Relaxed structures: In0.875Ga0.125As/Al0.3125Ga0.6875Sb on InAs(110)

Each layer is strained to the substrate's lattice, and an alloy is one quasirandom cell.

Bulk In0.875Ga0.125As, strained in its (110) plane (16 As, 2 Ga and 14 In atoms), relaxed in r2SCAN+rVV10:
32
Lattice="8.6069 0 0 0 12.172 0 0 0 8.481" pbc="T T T"
In 4.322 6.1 1.037
In 8.588 6.11 1.036
As 6.453 10.571 0.964
In 4.322 12.135 1.045
In 8.586 12.136 1.042
As 6.446 4.542 1.06
As 2.161 4.572 1.05
As 2.15 10.657 1.062
As 8.6 1.499 3.18
In 2.174 3.008 3.199
In 6.437 2.999 3.199
As 0.002 7.644 3.188
As 4.304 7.614 3.179
In 2.171 9.15 3.203
In 6.438 9.148 3.199
As 4.317 1.41 3.28
As 2.152 4.601 5.311
As 6.456 4.571 5.3
In 4.323 6.107 5.322
In 8.589 6.115 5.32
As 2.25 10.743 5.303
Ga 4.319 12.139 5.323
In 8.59 12.136 5.318
As 6.358 10.658 5.393
As 4.304 1.439 7.326
As 0.002 1.528 7.421
In 2.174 3.014 7.403
In 6.436 3.006 7.403
As 4.401 7.704 7.421
As 8.503 7.734 7.407
In 2.166 9.148 7.401
Ga 6.43 9.159 7.402

A superlattice of the two layers (10 Al, 32 As, 26 Ga, 28 In and 32 Sb atoms), relaxed in r2SCAN:
128
Lattice="8.6069 0 0 0 12.172 0 0 0 34.3658" pbc="T T T"
As 6.454 4.44 1.02
As 2.157 10.548 0.986
As 6.458 10.54 1.018
As 2.159 4.438 1.056
In 0.001 5.98 1.093
In 4.308 5.973 1.059
In 0.002 12.065 1.052
In 4.31 12.067 1.102
As 0 1.385 3.214
In 2.176 2.883 3.215
In 6.439 2.88 3.164
As 0.004 7.546 3.214
As 4.307 7.505 3.188
In 2.176 9.047 3.156
In 6.438 9.045 3.205
As 4.316 1.302 3.342
As 2.153 4.5 5.31
As 6.458 4.46 5.273
In 4.327 6.003 5.34
In 8.587 6.01 5.344
As 2.252 10.623 5.284
In 8.59 12.017 5.348
As 6.357 10.541 5.412
Ga 4.319 12.024 5.366
As 4.303 1.332 7.357
As 0.003 1.418 7.443
In 2.173 2.91 7.402
In 6.438 2.9 7.388
As 4.402 7.589 7.447
As 8.503 7.62 7.435
In 2.167 9.035 7.392
Ga 6.431 9.044 7.418
As 6.446 4.429 9.537
As 2.16 4.462 9.534
In 8.586 5.999 9.548
As 2.15 10.542 9.539
As 6.453 10.463 9.455
In 4.322 5.988 9.551
In 4.321 12.025 9.554
In 8.586 12.027 9.551
As 8.6 1.383 11.698
In 2.172 2.897 11.678
In 6.439 2.889 11.676
As 0.001 7.528 11.708
As 4.303 7.496 11.703
In 2.17 9.034 11.682
In 6.437 9.032 11.679
As 4.316 1.303 11.784
As 2.15 4.487 13.787
As 6.456 4.459 13.781
As 2.25 10.628 13.783
Ga 4.317 12.024 13.821
In 8.589 12.021 13.844
In 4.32 5.992 13.859
In 8.588 6 13.851
As 6.356 10.545 13.866
As 4.302 1.333 15.83
In 2.173 2.918 15.885
In 6.431 2.911 15.892
As 8.505 7.636 15.937
In 2.167 9.059 15.898
Ga 6.427 9.055 15.872
As -0.001 1.423 15.958
As 4.396 7.598 15.967
Al 4.322 0.084 17.945
Al 8.582 0.092 17.995
Ga 4.329 6.227 18.012
Ga 8.575 6.233 17.977
Sb 6.453 10.668 18.003
Sb 2.154 4.718 18.052
Sb 6.447 4.666 18.091
Sb 2.148 10.765 18.118
Sb 4.308 1.633 20.147
Sb 8.601 1.641 20.175
Ga 2.153 3.183 20.21
Sb 4.309 7.701 20.212
Sb 8.594 7.695 20.198
Ga 6.451 9.226 20.221
Ga 6.452 3.173 20.262
Al 2.149 9.23 20.266
Ga 4.305 0.121 22.337
Al 8.604 0.129 22.365
Sb 2.152 4.672 22.393
Sb 6.453 4.674 22.427
Ga 4.304 6.196 22.382
Ga 8.604 6.195 22.375
Sb 2.155 10.762 22.426
Sb 6.449 10.753 22.38
Sb 4.31 1.62 24.528
Sb 8.593 1.636 24.55
Sb 0.001 7.711 24.546
Al 2.153 3.161 24.576
Ga 6.446 3.161 24.586
Sb 4.303 7.707 24.553
Ga 2.156 9.235 24.582
Ga 6.451 9.236 24.56
Al 4.309 0.11 26.719
Al 8.601 0.112 26.72
Ga 4.309 6.2 26.725
Ga 8.602 6.2 26.724
Sb 2.151 10.749 26.748
Sb 6.456 10.733 26.749
Sb 2.155 4.678 26.762
Sb 6.452 4.668 26.756
Sb 0.001 1.641 28.892
Sb 4.305 1.628 28.91
Ga 2.158 3.168 28.941
Ga 6.452 3.164 28.938
Sb 4.31 7.705 28.89
Sb 8.598 7.708 28.895
Al 2.154 9.241 28.935
Ga 6.45 9.231 28.934
Ga 4.307 6.199 31.047
Ga 4.31 0.114 31.083
Al 8.605 0.118 31.062
Sb 2.154 4.676 31.117
Sb 6.456 4.671 31.115
Ga 8.605 6.198 31.052
Sb 6.451 10.743 31.116
Sb 2.16 10.755 31.123
Sb 4.309 1.627 33.247
Sb 8.605 1.639 33.222
Sb 0.004 7.697 33.222
Sb 4.307 7.7 33.211
Al 2.154 3.171 33.33
Ga 6.454 3.153 33.296
Ga 2.158 9.223 33.29
Ga 6.457 9.223 33.304
